Relaxed structures from a DFT study of one HCl molecule in organosilicate glass (SiCOH) with two methyl groups to three Si (modelled as Si27C18O45H54)

They can include metastable forms, forms that only their symmetry keeps from distorting, and reference structures, such as a clean host or a free molecule. Many lattices were held, and may come from another functional. Learned potentials proposed many of the starting structures, and made any amorphous part.

A cell of the film with one added HCl (18 C, 1 Cl, 55 H, 45 O and 27 Si atoms), relaxed in r2SCAN+rVV10:
146
Lattice="12.2926 -0.1886 -0.4651 -0.1906 12.2777 -0.1508 -0.4662 -0.141 12.1896" pbc="T T T"
C 3.077 7.043 -0.206
O 5.146 8.949 -0.178
O 11.075 10.445 -0.247
O 10.495 2.569 -0.016
Si 2.163 11.352 -0.048
Si 5.024 0.527 0.052
H 8.945 5.226 0.067
H 3.775 6.303 0.2
H 2.081 6.802 0.175
O 0.825 2.405 0.34
H 10.687 5.272 0.335
Si 3.609 8.727 0.287
H 8.764 12.076 0.313
O 3.561 0.057 0.559
O 5.482 3.652 0.627
Si 11.801 2.05 0.812
O 7.978 2.698 0.764
C 9.724 5.573 0.756
Si 9.605 7.383 0.938
O 7.11 10.246 0.996
Si 11.845 11.199 0.952
O 11.608 0.469 1.145
O 1.147 11.239 1.198
O 5.873 1.148 1.294
Si 6.505 2.658 1.418
O 8.099 7.823 1.403
H 9.584 5.045 1.701
O 3.469 8.978 1.876
O 10.646 7.992 2.059
Si 7.645 9.211 2.121
C 12.002 2.993 2.378
O 11.481 10.511 2.366
H -0.168 4.253 2.657
O 8.963 9.838 2.837
H 7.446 0.1 2.95
H 1.896 6.437 2.857
H 0.76 7.798 2.867
H 2.559 0.487 3.01
H 11.129 2.863 3.026
O 6.61 3.095 2.957
Si 10.518 9.35 2.973
H 3.565 3.404 3.075
O 6.492 8.967 3.203
H 0.592 2.829 3.388
C 1.629 7.367 3.373
Si 3.077 8.498 3.379
H 4.188 5.014 3.488
H 9.066 4.53 3.814
C 4.054 3.992 3.861
C 7.661 0.175 4.019
O 4.344 7.67 3.986
C 2.335 0.366 4.073
H 1.27 0.135 4.179
H 8.296 1.054 4.18
H 8.041 11.569 4.161
Si 5.685 3.264 4.303
O 2.788 9.831 4.263
O 6.754 6.633 4.37
H 1.33 7.097 4.391
Si 5.889 8.008 4.37
O 4.77 11.571 4.355
H 9.75 6.005 4.522
H 2.536 1.315 4.583
H 3.381 4.034 4.724
C 9.145 5.117 4.735
C 10.988 9.079 4.726
Si 3.189 11.348 4.698
Si 6.131 0.305 5.021
O 5.507 1.812 5.002
H 10.382 8.304 5.205
O 6.526 4.198 5.332
Si 7.455 5.532 5.34
H -0.252 8.978 5.269
H 10.85 10.01 5.287
H 9.681 4.509 5.471
C 5.931 8.843 5.997
H 5.304 9.736 5.964
H 6.94 9.149 6.28
O 2.999 11.47 6.309
O 6.506 -0.062 6.56
H 8.367 2.266 6.627
H 4.495 5.258 6.713
O 7.492 6.121 6.844
H 5.554 8.186 6.787
H 11.959 0.434 7.251
Cl 0.374 6.432 7.255
H 3.558 3.913 7.389
C 8.819 2.2 7.622
C 4.077 4.846 7.635
H 3.076 8.719 7.647
H 9.385 1.265 7.675
H 9.526 3.03 7.727
H 1.07 7.397 7.737
H 1.465 9.435 7.916
Si 3.175 11.153 7.883
H 3.33 5.549 8.019
Si 6.206 11.816 7.961
H -0.48 11.229 8.146
C 2.517 9.461 8.23
O 7.309 10.68 8.296
O 4.737 11.244 8.306
H 9.975 5.897 8.433
Si 7.594 6.468 8.426
O 6.409 3.388 8.471
C -0.297 -0.001 8.615
O 7.604 8.081 8.571
H 11.072 -0.034 8.719
O 2.552 0.006 8.867
Si 7.49 2.264 8.899
Si 5.373 4.556 8.906
O 6.722 0.834 9.019
C 9.137 5.747 9.123
O 6.247 5.911 9.164
H 9.033 4.675 9.306
H 11.424 7.676 9.328
H 2.572 9.204 9.292
Si 7.711 9.499 9.316
Si 1.18 0.387 9.642
O 9.242 9.742 9.782
H 11.412 3.973 9.95
H 0.602 4.986 9.902
O 1.231 1.96 10.038
H -0.008 9.408 9.991
H 9.394 6.213 10.078
C 11.732 8.437 10.052
O 4.641 4.124 10.289
O 8.095 2.638 10.372
O 6.737 9.511 10.597
C 0.119 4.471 10.738
H 2.599 6.779 10.895
Si 10.252 9.122 10.894
O 0.903 11.787 10.863
H 9.211 -0.234 11.043
H 7.461 -0.126 11.22
O 4.398 1.587 11.15
H 0.128 8.158 11.227
Si 1.087 3.006 11.28
Si 4.148 3.176 11.478
O 5.116 11.383 11.462
H -0.008 5.193 11.551
C 8.409 0.148 11.681
O 9.467 7.944 11.695
O 2.257 9.748 11.743
Si 8.511 1.966 11.801
O 2.583 3.434 11.771
Si 5.796 9.951 11.813

A cell of the film with one added HCl (18 C, 1 Cl, 55 H, 45 O and 27 Si atoms), relaxed in r2SCAN+rVV10:
146
Lattice="12.2926 -0.1886 -0.4651 -0.1906 12.2777 -0.1508 -0.4662 -0.141 12.1896" pbc="T T T"
O 9.925 8.075 -0.431
O 10.942 10.5 -0.273
Si 2.253 11.333 -0.162
O 10.452 2.593 -0.129
Si 6.272 10.031 -0.126
Si 5.08 0.471 0.142
O 0.751 2.332 0.116
H 9.02 5.218 0.239
Si 3.57 8.583 0.186
H 8.753 12.066 0.239
H 10.777 5.294 0.357
O 5.112 9.052 0.411
O 3.62 -0.028 0.625
Si 11.778 2.079 0.67
O 5.5 3.612 0.66
O 7.992 2.685 0.788
Si 11.821 11.254 0.845
C 9.848 5.581 0.857
O 1.085 11.305 0.932
Si 9.715 7.39 1.032
O 11.567 0.519 1.076
O 7.301 10.236 1.11
O 5.905 1.123 1.38
Si 6.531 2.639 1.467
O 8.236 7.81 1.595
O 2.888 8.267 1.617
H 9.797 5.058 1.814
O 10.816 8.032 2.077
C 12.108 3.069 2.182
Si 7.816 9.227 2.275
O 11.606 10.573 2.291
H 0.014 4.308 2.416
H 2.696 0.464 2.764
H 11.259 3.03 2.873
O 6.64 3.077 3.005
Si 10.721 9.401 2.981
O 9.151 9.855 2.954
H 7.607 0.101 3.067
H 3.583 3.294 3.067
H 0.689 2.853 3.17
Si 3.009 8.276 3.239
O 6.684 9.032 3.389
H 4.16 4.908 3.518
H 1.886 6.16 3.636
H 0.696 7.464 3.552
O 4.452 7.641 3.634
C 2.458 0.336 3.823
O 2.895 9.803 3.786
H 1.383 0.156 3.924
C 4.04 3.878 3.874
H 9.046 4.509 3.889
C 1.688 7.198 3.927
C 7.756 0.145 4.15
H 2.695 1.266 4.348
Si 5.684 3.198 4.339
Si 5.878 7.978 4.33
O 4.846 11.513 4.26
H 8.134 11.54 4.298
H 8.367 1.028 4.372
O 6.739 6.602 4.387
Si 3.243 11.256 4.424
H 9.709 5.979 4.625
H 3.349 3.883 4.723
C 11.324 9.183 4.702
C 9.107 5.086 4.819
Si 6.162 0.225 5.05
O 5.549 1.741 5.04
H 1.67 7.234 5.022
H 10.88 8.313 5.194
H 0.12 9.264 5.184
H 11.066 10.074 5.286
O 6.472 4.168 5.372
Si 7.402 5.501 5.381
H 9.632 4.472 5.558
C 5.617 8.678 6.006
H 4.946 9.539 5.963
O 2.915 11.213 6.021
Cl 0.992 2.454 6.397
O 6.228 12.068 6.448
H 6.556 9.005 6.457
H 8.266 2.266 6.627
H 4.368 5.22 6.742
H 5.177 7.929 6.673
O 7.393 6.096 6.883
H 1.599 1.479 7.006
H 3.405 3.898 7.424
H 9.148 1.098 7.624
C 8.695 2.094 7.62
Si 2.906 11.158 7.633
H 11.406 0.66 7.706
C 3.949 4.816 7.669
H 9.491 2.828 7.777
H 2.963 8.732 7.827
H 1.294 9.318 7.81
Si 5.946 11.801 8.009
H 3.224 5.538 8.063
C 2.298 9.518 8.201
H 11.245 11.27 8.153
O 4.387 11.441 8.239
O 2.102 0.099 8.273
O 6.315 3.37 8.41
H 9.863 5.945 8.494
Si 7.468 6.431 8.466
O 6.882 10.586 8.518
C 11.649 0.033 8.569
O 7.426 8.042 8.616
Si 7.358 2.228 8.882
Si 5.267 4.502 8.908
O 6.54 0.828 9.019
C 9.023 5.74 9.167
O 6.128 5.857 9.199
H 11.296 7.809 9.236
H 8.954 4.658 9.305
H 2.264 9.447 9.291
H 10.978 0.31 9.39
Si 1.11 0.467 9.524
Si 7.442 9.408 9.456
H 0.761 4.994 9.805
O 1.392 2.016 9.921
H 11.527 4.084 9.882
H -0.217 9.577 9.915
O 8.974 9.728 9.876
C 11.575 8.569 9.973
H 9.253 6.179 10.142
O 4.593 4.016 10.3
O 7.95 2.632 10.355
H 3.66 7.202 10.355
O 1.277 11.781 10.623
C 0.256 4.523 10.654
O 6.53 9.242 10.782
H 2.025 6.787 10.908
Si 10.1 9.155 10.899
H 9.173 -0.2 10.965
H 0.014 8.315 11.122
H 7.427 -0.132 11.163
O 4.43 1.51 11.223
Si 1.143 3.005 11.194
C 3.043 7.006 11.239
Si 4.157 3.1 11.53
H 0.191 5.256 11.465
C 8.374 0.156 11.619
O 5.205 11.326 11.593
H 3.443 6.113 11.727
O 2.312 9.703 11.711
Si 8.457 1.972 11.761
O 2.594 3.354 11.85

A cell of the film with one added HCl (18 C, 1 Cl, 55 H, 45 O and 27 Si atoms), relaxed in r2SCAN+rVV10:
146
Lattice="12.2926 -0.1886 -0.4651 -0.1906 12.2777 -0.1508 -0.4662 -0.141 12.1896" pbc="T T T"
Si 6.265 10.11 -0.365
O 11.081 10.423 -0.234
H 8.894 5.221 -0.074
C 3.088 7.056 -0.148
O 5.14 8.981 -0.145
O 10.505 2.529 -0.026
Si 2.143 11.354 -0.004
Si 5.007 0.549 0.051
H 10.635 5.223 0.211
H 2.07 6.835 0.186
H 3.756 6.319 0.311
Si 3.607 8.747 0.329
H 8.757 12.041 0.255
O 0.837 2.412 0.432
O 3.548 0.07 0.561
O 5.549 3.688 0.615
C 9.675 5.543 0.625
O 8.006 2.653 0.816
Si 9.586 7.352 0.833
Si 11.781 2.022 0.855
O 7.144 10.242 0.992
Si 11.835 11.165 0.982
O 11.596 0.438 1.179
O 5.835 1.179 1.301
O 8.086 7.791 1.321
O 1.145 11.226 1.255
Si 6.518 2.665 1.434
H 9.513 5.009 1.564
O 10.646 7.933 1.945
O 3.478 9.009 1.919
Si 7.652 9.158 2.089
H 12.002 4.04 2.245
C 11.903 2.965 2.428
O 11.461 10.448 2.38
H 7.078 0.057 2.79
H 1.977 6.428 2.77
H 0.763 7.717 2.862
Si 10.533 9.236 2.942
O 8.971 9.718 2.857
H 11.011 2.809 3.044
O 6.601 3.092 2.978
H 2.546 0.486 3.055
H 3.564 3.425 3.103
O 6.472 8.904 3.14
C 1.66 7.311 3.338
Si 3.053 8.509 3.405
H 0.482 2.825 3.47
H 4.192 5.025 3.547
C 7.447 0.068 3.816
H 9.053 4.635 3.787
H 7.785 11.409 3.845
H 8.181 0.875 3.914
C 4.055 3.997 3.9
C 2.271 0.376 4.107
O 4.32 7.717 4.056
H 1.196 0.177 4.165
Si 5.684 3.257 4.328
H 1.394 6.967 4.342
O 2.687 9.826 4.283
O 6.698 6.599 4.381
Si 5.889 8.009 4.367
H 2.475 1.322 4.621
H 9.715 6.074 4.583
H 11.787 7.92 4.559
C 11.094 8.763 4.629
O 4.65 11.552 4.567
C 9.127 5.165 4.743
H 3.384 4.024 4.763
Si 3.046 11.331 4.788
Si 6.078 0.283 5.006
O 5.492 1.801 5.023
H 11.617 9.588 5.119
H 10.254 8.471 5.267
O 6.536 4.171 5.363
H 9.675 4.52 5.438
Si 7.431 5.529 5.362
H 5.438 9.792 5.939
C 6.038 8.881 5.965
Cl 9.475 11.254 5.985
H 8.249 11.666 6.109
H 7.071 9.154 6.194
O 2.726 11.415 6.379
O 6.696 -0.049 6.5
H 8.421 2.27 6.662
H 4.527 5.303 6.723
H 5.674 8.255 6.785
O 7.449 6.125 6.865
H 3.54 3.998 7.408
C 4.082 4.92 7.645
C 8.846 2.33 7.67
H 9.446 3.243 7.728
H -0.288 0.741 7.792
H 9.518 1.476 7.8
H 3.284 8.722 7.759
Si 3.132 11.146 7.924
Si 6.229 11.868 7.914
H 3.355 5.656 8.006
H -0.434 11.328 8.146
O 4.722 11.384 8.126
H 1.646 9.208 8.218
O 7.253 10.689 8.308
H 9.939 5.81 8.357
Si 7.587 6.485 8.443
C 2.709 9.415 8.384
O 6.378 3.427 8.508
O 7.619 8.098 8.577
C -0.258 0.082 8.665
H 11.098 0.015 8.752
Si 7.491 2.328 8.917
Si 5.352 4.606 8.937
O 2.574 -0.022 8.991
O 6.752 0.879 8.97
C 9.143 5.756 9.109
O 6.251 5.942 9.214
H 11.407 7.799 9.197
Si 7.696 9.52 9.32
H 9.014 4.711 9.398
H 2.936 9.208 9.433
Si 1.196 0.408 9.724
O 9.221 9.805 9.78
H 11.442 3.966 10.019
H 0.638 4.989 9.991
H 9.477 6.295 9.998
C 11.721 8.495 9.982
H -0.001 9.493 9.985
O 1.293 1.975 10.141
O 4.581 4.167 10.299
O 8.06 2.667 10.412
O 6.712 9.514 10.594
C 0.142 4.473 10.819
Si 10.246 9.148 10.858
O 0.851 11.798 10.933
H 9.218 -0.218 10.996
H 2.667 6.768 10.957
H 0.104 8.152 11.123
H 7.466 -0.127 11.158
O 4.394 1.62 11.158
Si 1.113 3.014 11.381
Si 4.157 3.209 11.507
O 5.122 11.408 11.477
C 8.407 0.14 11.636
H 0 5.197 11.627
O 9.449 7.939 11.604
Si 8.509 1.952 11.812
O 2.241 9.754 11.782
O 2.604 3.452 11.883

A cell of the film with one added HCl (18 C, 1 Cl, 55 H, 45 O and 27 Si atoms), relaxed in r2SCAN+rVV10:
146
Lattice="12.2926 -0.1886 -0.4651 -0.1906 12.2777 -0.1508 -0.4662 -0.141 12.1896" pbc="T T T"
O 9.95 8.123 -0.43
O 10.958 10.558 -0.305
Si 2.262 11.389 -0.186
O 10.408 2.659 -0.146
Si 6.286 10.033 -0.028
Si 5.113 0.484 0.18
Si 3.572 8.622 0.167
H 8.734 12.097 0.249
H 9.089 5.241 0.306
H 10.847 5.359 0.298
O 5.089 9.104 0.515
O 3.631 0.018 0.614
Si 11.781 2.141 0.562
O 7.967 2.711 0.822
O 5.469 3.618 0.756
Si 11.831 11.328 0.805
C 9.95 5.628 0.861
O 1.098 11.372 0.912
O 11.577 0.594 1.015
Si 9.79 7.436 1.038
O 7.325 10.228 1.201
O 5.905 1.125 1.447
Si 6.522 2.644 1.536
O 2.83 8.22 1.548
O 8.318 7.82 1.647
H 9.98 5.112 1.823
O 10.911 8.096 2.046
H 0.174 4.377 2.231
O 11.614 10.674 2.259
Si 7.892 9.225 2.352
C -0.056 3.341 2.495
H 2.721 0.563 2.85
H 11.43 3.163 2.771
H 7.525 0.129 3.031
H 0.832 2.909 2.97
Si 10.819 9.453 2.971
O 9.235 9.858 3.005
O 6.653 3.051 3.081
H 3.611 3.253 3.208
Si 3.036 8.269 3.162
O 4.514 7.678 3.495
O 6.79 9.016 3.496
H 4.196 4.867 3.64
H 0.766 7.38 3.577
H 2.013 6.13 3.664
O 2.922 9.812 3.667
H 1.374 0.112 3.917
C 2.445 0.337 3.883
H 9.108 4.63 3.921
C 1.779 7.166 3.931
C 4.08 3.84 4.005
C 7.741 0.128 4.103
H 8.147 11.52 4.173
H 8.358 1.006 4.327
Si 5.879 7.954 4.326
O 4.832 11.507 4.326
Si 5.735 3.165 4.44
O 6.69 6.549 4.409
Si 3.227 11.218 4.419
H 2.628 1.224 4.5
C 11.593 9.222 4.618
H 9.697 6.104 4.712
H 3.402 3.851 4.864
C 9.136 5.176 4.869
H 1.791 7.237 5.024
H 0.374 9.244 4.952
Si 6.193 0.182 5.079
O 5.617 1.709 5.157
H 11.174 8.383 5.181
H 11.471 10.133 5.211
Si 7.413 5.513 5.428
O 6.546 4.137 5.45
H 9.681 4.564 5.595
C 5.487 8.578 6.008
H 4.881 9.486 5.967
O 2.84 11.043 5.988
Cl 9.017 10.133 6.418
H 7.924 10.833 6.435
O 6.352 11.944 6.458
H 8.233 2.299 6.647
H 4.925 7.815 6.56
H 6.393 8.79 6.579
H 4.269 5.138 6.799
O 7.38 6.134 6.919
C 8.659 2.159 7.646
H 3.264 3.923 7.618
Si 2.848 11.111 7.601
H 11.399 0.758 7.708
H 9.151 1.182 7.675
H 9.423 2.928 7.798
C 3.864 4.827 7.768
H 1.408 9.149 7.846
H 3.12 8.714 7.974
Si 5.904 11.802 8.023
H 3.201 5.621 8.132
O 4.327 11.535 8.135
O 2.005 0.003 8.214
C 2.372 9.462 8.262
H 11.087 11.442 8.302
O 6.241 3.385 8.433
H 9.829 5.953 8.54
Si 7.438 6.451 8.505
C 11.616 0.191 8.619
O 6.733 10.572 8.642
O 7.38 8.055 8.68
Si 7.307 2.261 8.894
O 6.512 0.847 8.985
Si 5.222 4.524 8.969
C 8.989 5.758 9.216
O 6.092 5.875 9.221
H 11.225 7.881 9.169
H 11.015 0.617 9.432
H 8.918 4.678 9.37
H 2.292 9.463 9.352
Si 1.115 0.497 9.475
Si 7.387 9.409 9.534
H 11.695 4.197 9.681
H 0.993 5.058 9.738
O 1.503 2.044 9.825
H -0.301 9.657 9.814
C 11.528 8.642 9.895
O 8.914 9.78 9.915
H 9.22 6.211 10.184
H 3.818 7.327 10.331
O 7.871 2.656 10.378
O 4.603 4.058 10.391
C 0.408 4.585 10.533
O 1.284 11.841 10.605
H 2.138 6.915 10.73
O 6.522 9.203 10.888
Si 10.088 9.211 10.883
H 9.183 -0.145 10.99
H 0.004 8.397 11.009
Si 1.192 3.018 11.095
H 7.433 -0.114 11.153
C 3.129 7.099 11.153
O 4.519 1.532 11.261
H 0.315 5.301 11.356
C 8.364 0.191 11.631
Si 4.174 3.103 11.594
H 3.478 6.179 11.629
O 2.324 9.754 11.704
O 5.248 11.332 11.662
Si 8.415 2.008 11.777
O 2.596 3.297 11.88
O 0.211 2.218 12.11

A cell of the film (18 C, 54 H, 45 O and 27 Si atoms), relaxed in r2SCAN+rVV10:
144
Lattice="12.2926 -0.1886 -0.4651 -0.1906 12.2777 -0.1508 -0.4662 -0.141 12.1896" pbc="T T T"
C 3.071 7.042 -0.15
O 5.142 8.95 -0.172
O 11.079 10.453 -0.247
O 10.49 2.577 -0.02
H 8.99 5.226 0.049
Si 2.156 11.352 -0.029
Si 5.019 0.532 0.053
H 2.061 6.827 0.21
O 0.817 2.443 0.333
H 10.73 5.291 0.327
H 3.747 6.309 0.304
Si 3.608 8.735 0.307
H 8.759 12.087 0.316
O 3.554 0.065 0.56
O 5.481 3.662 0.621
C 9.76 5.578 0.744
Si 11.798 2.065 0.807
O 7.975 2.709 0.768
Si 9.62 7.386 0.93
O 7.123 10.236 0.982
Si 11.843 11.208 0.955
O 11.62 0.482 1.132
O 1.148 11.233 1.225
O 5.867 1.158 1.294
Si 6.5 2.668 1.417
O 8.11 7.81 1.395
H 9.621 5.044 1.686
O 3.479 9.004 1.895
O 10.654 8.002 2.054
Si 7.643 9.196 2.11
C 11.994 2.998 2.38
O 11.456 10.533 2.37
H -0.164 4.259 2.666
H 1.9 6.444 2.849
H 0.76 7.803 2.84
O 8.95 9.823 2.847
H 7.409 0.083 2.94
H 2.552 0.482 3.033
H 11.114 2.872 3.019
O 6.6 3.106 2.957
Si 10.512 9.356 2.973
H 3.56 3.425 3.063
O 6.476 8.947 3.175
H 0.576 2.823 3.395
C 1.624 7.375 3.358
Si 3.068 8.512 3.388
H 4.178 5.028 3.508
H 9.02 4.529 3.781
C 4.043 4 3.862
C 7.632 0.161 4.007
O 4.328 7.684 4.008
C 2.324 0.371 4.096
H 8.008 11.552 4.149
H 1.256 0.15 4.2
H 8.275 1.035 4.16
Si 5.672 3.266 4.301
O 2.757 9.835 4.277
O 6.727 6.624 4.366
H 1.311 7.108 4.373
Si 5.882 8.011 4.364
O 4.748 11.563 4.388
H 9.717 6.002 4.476
H 2.532 1.323 4.597
H 3.367 4.025 4.722
C 9.119 5.113 4.702
C 10.988 9.079 4.723
Si 3.164 11.346 4.729
Si 6.114 0.304 5.024
O 5.487 1.811 4.99
H 10.4 8.281 5.188
O 6.512 4.192 5.338
Si 7.439 5.527 5.333
H -0.243 9.011 5.266
H 10.821 9.997 5.296
H 9.672 4.503 5.424
H 5.347 9.762 5.949
C 5.966 8.863 5.979
H 6.984 9.163 6.237
O 2.968 11.452 6.338
O 6.512 -0.038 6.562
H 8.38 2.254 6.63
H 4.5 5.252 6.702
O 7.495 6.122 6.836
H 5.599 8.221 6.785
H 11.927 0.436 7.292
H 3.563 3.912 7.388
C 8.83 2.222 7.628
C 4.079 4.848 7.627
H 9.422 1.304 7.702
H 9.512 3.073 7.719
H 3.226 8.68 7.732
H 11.78 11.036 7.707
Si 3.175 11.117 7.907
H 3.335 5.559 8.004
H 1.57 9.257 7.962
Si 6.209 11.83 7.96
C 2.61 9.404 8.276
O 7.31 10.686 8.286
O 4.741 11.268 8.307
H 9.968 5.879 8.406
Si 7.594 6.474 8.417
O 6.41 3.394 8.466
C -0.321 -0.008 8.649
O 7.61 8.088 8.561
H 11.057 -0.04 8.767
O 2.535 -0.048 8.903
Si 7.496 2.276 8.9
Si 5.374 4.563 8.9
O 6.738 0.842 9.022
C 9.139 5.755 9.113
O 6.25 5.917 9.158
H 9.03 4.689 9.327
H 11.424 7.717 9.292
H 2.677 9.183 9.345
Si 7.706 9.506 9.309
Si 1.168 0.364 9.664
H 0.633 4.956 9.829
O 9.233 9.754 9.785
H 11.43 3.972 9.895
O 1.24 1.943 10.041
H 9.416 6.244 10.05
C 11.733 8.458 10.037
H 0.004 9.433 9.995
O 4.639 4.129 10.281
O 8.092 2.654 10.375
O 6.72 9.513 10.581
C 0.139 4.47 10.677
Si 10.255 9.135 10.888
O 0.874 11.788 10.898
H 9.207 -0.223 11.046
H 2.626 6.74 10.957
H 7.457 -0.119 11.222
O 4.399 1.593 11.15
H 0.123 8.157 11.202
Si 1.092 3.01 11.262
Si 4.15 3.183 11.472
H 0.018 5.217 11.467
O 5.113 11.386 11.471
C 8.404 0.158 11.683
O 9.476 7.951 11.688
Si 8.505 1.977 11.803
O 2.583 3.441 11.76
O 2.253 9.75 11.759
Si 5.792 9.951 11.807

A cell of the film with one added HCl (18 C, 1 Cl, 55 H, 45 O and 27 Si atoms), relaxed in r2SCAN+rVV10:
146
Lattice="12.0639 -0.3809 0.3076 -0.384 12.4813 -0.1706 0.303 -0.1637 11.7878" pbc="T T T"
Si 1.281 8.957 -0.075
O 10.965 5.679 0.204
H 4.961 11.088 0.227
Si 6.749 0.656 0.331
O 5.487 1.676 0.323
Si 3.971 2.244 0.272
H 10.934 2.493 0.279
H 6.687 10.707 0.326
C 11.908 2.982 0.36
H 4.736 7.271 0.377
H 0.502 2.694 0.621
Si 7.527 5.067 0.633
O 8.874 8.97 0.584
C 5.918 11.422 0.64
O 11.623 11.823 0.604
O 2.938 1.116 0.827
O 2.238 8.063 0.893
O 0.218 9.722 0.901
O 1.238 5.606 1.018
O 8.121 6.481 1.116
O 8.413 3.82 1.213
Si 11.793 4.638 1.151
O 3.854 3.475 1.331
O 6.05 4.921 1.288
O 7.843 1.205 1.404
O 3.762 6.099 1.542
Si 0.027 11.217 1.496
Si 2.245 6.664 1.686
H 5.856 11.346 1.73
Si 8.549 7.902 1.775
Si 4.601 4.76 1.933
O 1.449 11.724 2.09
Si 8.352 2.511 2.164
H 10.877 7.391 2.322
Si 2.591 0.679 2.364
O 11.106 4.592 2.629
O 7.285 8.555 2.595
O 9.855 2.271 2.751
C 9.981 7.657 2.887
O 1.56 1.763 3.018
O 10.986 10.854 2.97
H 4.842 1.335 3.121
H 4.227 12.062 3.088
O 1.875 6.86 3.24
C 4.122 0.552 3.384
H 10.203 8.575 3.431
O 7.391 2.794 3.451
O 4.68 4.61 3.549
Si 10.567 3.452 3.637
H 9.792 6.86 3.611
O 5.684 6.971 3.952
Si 6.614 8.3 4.034
H 8.929 0.068 4.159
H 8.277 10.826 4.272
H 3.892 0.678 4.444
Si 0.707 1.962 4.396
O 2.993 8.965 4.407
O 11.774 2.85 4.503
O 5.615 9.517 4.454
Si 10.646 11.392 4.472
O 9.404 4.041 4.623
Si 5.481 5.521 4.628
Si 1.871 7.792 4.552
C 8.842 11.7 4.612
O 0.406 8.416 4.743
Si 7.842 3.572 4.819
O 11.887 0.251 4.974
O 6.924 4.897 4.972
O 7.775 8.093 5.126
Si 4.247 9.436 5.347
O 11.135 10.27 5.534
H 2.48 3.143 5.608
H 2.977 11.494 5.646
H 8.559 11.892 5.651
C 1.79 2.324 5.84
O 2.276 6.895 5.854
O 4.622 5.652 5.991
H 4.683 11.773 6.038
H 2.38 1.452 6.143
Si 11.512 8.812 6.117
C 3.858 11.061 6.128
H 6.574 2.048 6.213
C 7.57 2.501 6.285
O 10.158 7.93 6.282
H 8.304 1.695 6.365
Si 8.561 8.068 6.546
O 4.435 8.262 6.488
H 1.182 2.628 6.699
Si 3.69 6.808 6.676
H 7.594 3.097 7.203
H 8.31 5.716 7.165
H 1.202 10.081 7.25
H 3.633 10.928 7.19
O 8.28 9.509 7.25
C 0.35 9.406 7.402
C 8.012 6.673 7.604
H 6.925 6.661 7.734
H 0.737 8.458 7.785
H 0.028 6.378 8.005
H 5.74 11.192 8.174
C 3.437 6.404 8.443
H 0.221 -0.034 8.486
H 10.673 1.695 8.517
H 9.047 2.39 8.536
H 3.061 5.382 8.549
H 5.554 9.468 8.541
H 11.78 9.464 8.486
H 8.476 6.757 8.591
Si 7.898 10.186 8.669
O 8.657 11.636 8.702
C 6.08 10.385 8.829
H 2.722 7.082 8.92
H 10.984 4.804 8.991
H 4.381 6.475 8.995
H 0.644 5.107 9.068
C 9.805 1.905 9.152
C 11.87 5.411 9.209
H 1.255 12.091 9.317
C 0.66 0.095 9.482
H 0.822 1.165 9.65
H 3.831 1.758 9.664
H 2.078 10.178 9.771
Si 9.179 0.372 9.95
H 10.115 2.615 9.927
O 8.455 9.243 9.878
H 5.794 10.639 9.851
H 4.567 3.337 9.982
H 8.732 4.856 10.142
H 7.068 5.453 10.151
H 2.85 3.075 10.336
H 7.394 3.713 10.347
C 3.84 2.608 10.354
O 10.277 7.413 10.416
H 3.549 9.445 10.431
O 7.724 0.603 10.638
C 7.746 4.722 10.596
Si 11.569 6.46 10.693
O 0.785 7.786 10.717
C 2.607 9.936 10.698
O 10.86 9.972 10.663
H 0.558 3.305 10.83
Si 9.69 8.862 10.845
Si 11.225 11.54 10.934
O 10.221 -0.09 11.12
H 2.842 10.87 11.22
Cl 5.739 7.772 11.294
